Relaxed structures from a DFT study of a regular In-O bond near the interface of amorphous SiO2 on amorphous InGaZnO4

They can include metastable forms and reference structures, such as a clean host or a free molecule. Learned potentials proposed many of the starting structures, and made any amorphous part.

A reaction's end (Ga20H2In20O150Si35Zn20), relaxed in HSE06:
247
Lattice="11 0 0 0 11 0 0 0 26.3236" pbc="T T T"
O 4.766 10.329 0.009
Si 9.318 10.082 0.085
O 7.628 9.974 0.163
O 9.759 0.557 0.385
O 6.725 1.908 0.403
O 1.562 7.501 0.518
Zn 8.853 2.16 0.593
O 4.652 3.772 0.554
Zn 0.444 5.812 0.595
Ga 6.284 0.169 0.703
O 2.174 2.517 0.715
O 2.14 10.467 0.805
In 5.401 5.813 0.907
O 9.539 6.059 0.997
O 6.666 7.462 1.112
O 10.001 9.056 1.167
In 8.634 7.608 1.891
Ga 0.938 8.727 1.919
Zn 3.005 3.888 1.975
In 1.916 1.021 2.189
O 9.067 3.22 2.187
O 1.062 4.745 2.197
O 6.064 10.797 2.463
O 4.33 5.422 2.665
Zn 4.628 9.404 2.708
O 2.723 8.479 2.832
Ga 10.705 3.613 2.867
O 10.981 7.495 3.095
O 0.757 10.263 3.124
O 6.014 2.855 3.176
O 0.459 2.011 3.311
O 3.523 10.954 3.324
O 3.141 2.545 3.434
Zn 7.878 2.502 3.494
Zn 3.678 7.011 3.738
O 8.191 8.57 3.665
Ga 5.572 4.527 3.777
Zn 7.419 10.316 3.842
O 7.031 5.634 3.917
Zn 0.809 5.915 3.921
In 5.04 1.227 3.995
O 8.585 0.834 4.247
O 5.156 8.231 4.23
Ga 2.26 9.87 4.15
O 10.37 4.53 4.497
In 10.667 0.615 4.655
Zn 6.857 7.423 4.846
In 9.984 8.19 4.793
O 2.441 6.159 4.947
Ga 2.569 2.224 5.171
O 6.162 10.912 5.239
O 1.771 0.57 5.391
O 4.785 4.592 5.441
In 8.425 4.959 5.363
O 7.345 3.162 5.558
O 2.677 9.034 5.693
O 8.627 6.965 5.825
O 10.608 9.846 5.755
O 4.276 1.922 5.896
Zn 5.053 9.36 5.935
O 0.239 7.011 6.1
O 1.873 3.599 6.219
O 10.158 1.852 6.313
Zn 10.887 3.658 6.33
Ga 3.175 4.977 6.281
In 7.97 1.242 6.356
Ga 1.957 7.536 6.493
Ga 5.668 3.509 6.7
O 6.217 7.968 6.895
O 9.457 4.784 7.276
In 2 10.499 7.255
O 3.203 6.45 7.407
O 8.18 10.469 7.413
Ga 10.046 6.62 7.494
O 4.242 10.182 7.543
Ga 4.505 1.005 7.648
O 6.155 1.845 7.565
Zn 10.047 9.814 7.634
O 6.574 4.895 7.653
O 3.989 3.929 7.902
Ga 7.525 8.803 7.89
O 2.737 1.306 8.15
Zn 5.339 6.62 8.08
O 1.604 8.606 8.133
Zn 10.414 1.66 8.345
O 9.225 8.097 8.258
O 8.518 2.211 8.405
Ga 2.418 3.055 8.515
O 0.336 10.958 8.497
Ga 7.994 4.025 8.555
O 0.427 6.115 8.731
O 0.579 3.267 8.77
Ga 6.838 1.492 9.35
In 2.271 7.034 9.399
O 4.369 7.66 9.495
O 5.051 0.752 9.619
O 6.833 9.137 9.574
Ga 10.791 4.71 9.7
In 4.756 9.65 9.666
Zn 4.925 4.146 9.82
O 6.714 3.275 9.937
O 8.923 4.934 9.911
Zn 0.939 9.697 10.08
O 3.227 3.065 10.274
O 5.989 5.794 10.441
O 3.277 5.679 10.642
O 2.932 10.208 10.727
O 7.61 0.694 10.805
H 10.338 7.107 10.947
O 10.25 10.325 10.882
In 3.234 1.177 11.035
In 8.252 9.726 10.952
O 1.595 8.113 11.15
Ga 7.648 5.579 11.152
Ga 4.663 6.742 11.306
H 9.203 7.216 11.316
O 0.553 4.83 11.36
O 9.716 2.453 11.473
Zn 2.384 4.242 11.566
O 8.233 7.278 11.632
Ga 10.583 0.873 11.876
In 7.693 2.517 11.874
O 1.294 1.554 11.984
O 4.782 8.464 12.091
O 5.658 2.421 12.354
In 0.368 6.852 12.399
Zn 10.467 3.832 12.621
O 7.581 4.502 12.616
In 2.764 8.989 12.748
O 7.599 9.51 12.917
O 3.583 1.071 13.13
O 4.561 5.668 13.1
O 9.942 0.038 13.455
O 2.468 4.138 13.508
O 2.221 6.843 13.468
Si 5.095 1.493 13.584
O 10.194 5.518 13.642
Zn 8.479 7.851 13.585
O 10.352 8.352 13.611
Ga 5.775 9.165 13.564
O 5.918 0.103 13.72
O 1.353 10.067 13.795
Zn 7.908 0.153 13.949
In 5.933 4.192 13.923
Si 3.136 5.583 13.942
In 1.879 2.042 14.006
O 8.215 2.055 14.074
O 10.849 2.686 14.146
Si 10.81 9.819 14.135
O 6.653 7.748 14.476
O 4.095 9.196 14.543
O 5.122 2.513 14.806
Si 9.48 2.52 14.999
Si 9.765 5.431 15.197
O 6.374 5.269 15.545
O 3.445 5.618 15.526
O 8.662 6.617 15.455
O 9.11 3.999 15.56
Si 7.015 6.694 15.669
O 10.319 9.934 15.702
O 2.109 1.956 15.976
O 0.055 5.662 16.127
Si 4.068 9.656 16.109
O 9.773 1.498 16.214
O 5.383 10.57 16.317
O 7.896 10.778 16.448
O 2.755 10.468 16.545
Si 9.517 10.964 16.649
O 4.392 3.715 17.099
Si 3.596 5.095 17.051
O 6.676 7.338 17.105
O 4.254 8.415 17.108
Si 2.473 0.96 17.152
Si 6.517 0.17 17.264
O 6.31 1.762 17.43
O 2.092 4.937 17.649
Si 0.579 5.497 17.633
Si 5.277 7.461 17.909
O 3.784 1.389 18.023
Si 4.955 2.498 17.966
O 4.455 6.083 18.009
O 1.271 0.884 18.228
O 9.923 10.729 18.182
O 0.556 6.986 18.277
O 10.589 4.533 18.483
O 6.504 10.5 18.735
Si 10.917 0.683 19.046
O 10.089 2.053 19.27
O 5.745 8.058 19.348
O 5.343 3.059 19.44
O 2.591 8.107 19.588
Si 10.343 3.561 19.749
Si 1.152 7.373 19.712
Si 5.877 9.588 19.905
O 4.347 9.952 20.311
O 0.252 0.016 20.468
O 3.118 3.986 20.464
O 0.166 8.384 20.497
O 1.354 6.021 20.556
O 0.649 3.515 20.686
Si 4.699 3.829 20.685
O 9.108 4.082 20.677
Si 3.329 8.822 20.845
O 5.259 5.341 20.869
Si 1.77 4.571 21.098
Si 0.608 9.71 21.328
O 6.724 9.774 21.255
O 4.044 7.653 21.725
O 2.183 9.583 21.691
O 4.968 2.993 22.038
Si 5.007 6.4 22.061
Si 8.821 3.957 22.263
O 6.467 6.955 22.419
O 7.546 3.018 22.53
O 1.904 4.735 22.693
O 10.839 9.788 22.724
O 8.893 8.031 22.828
Si 6.767 10.36 22.779
O 6.088 0.823 22.888
Si 6.119 2.42 23.003
O 10.154 3.431 23.005
O 8.533 5.408 22.972
O 8.349 10.596 23.082
Si 7.851 6.869 23.201
O 4.359 5.57 23.319
Si 9.437 9.457 23.402
O 6.113 9.356 23.835
Si 2.912 5.074 23.892
O 5.791 2.89 24.519
Si 10.564 3.465 24.575
O 2.368 6.36 24.727
O 0.732 2.382 24.827
O 2.965 3.711 24.78
O 7.586 6.905 24.809
O 9.687 9.398 24.986
O 2.979 0.939 25.099
O 2.833 9.1 25.073
O 10.888 4.955 25.169
O 9.136 3.199 25.331
Si 2.245 2.383 25.422
In 6.205 8.452 25.625
In 8.705 5.283 25.65
Si 2.757 7.593 25.706
Si 3.163 10.498 25.876
Si 5.956 3.224 26.09
O 4.312 7.297 26.181
O 6.88 4.563 26.317
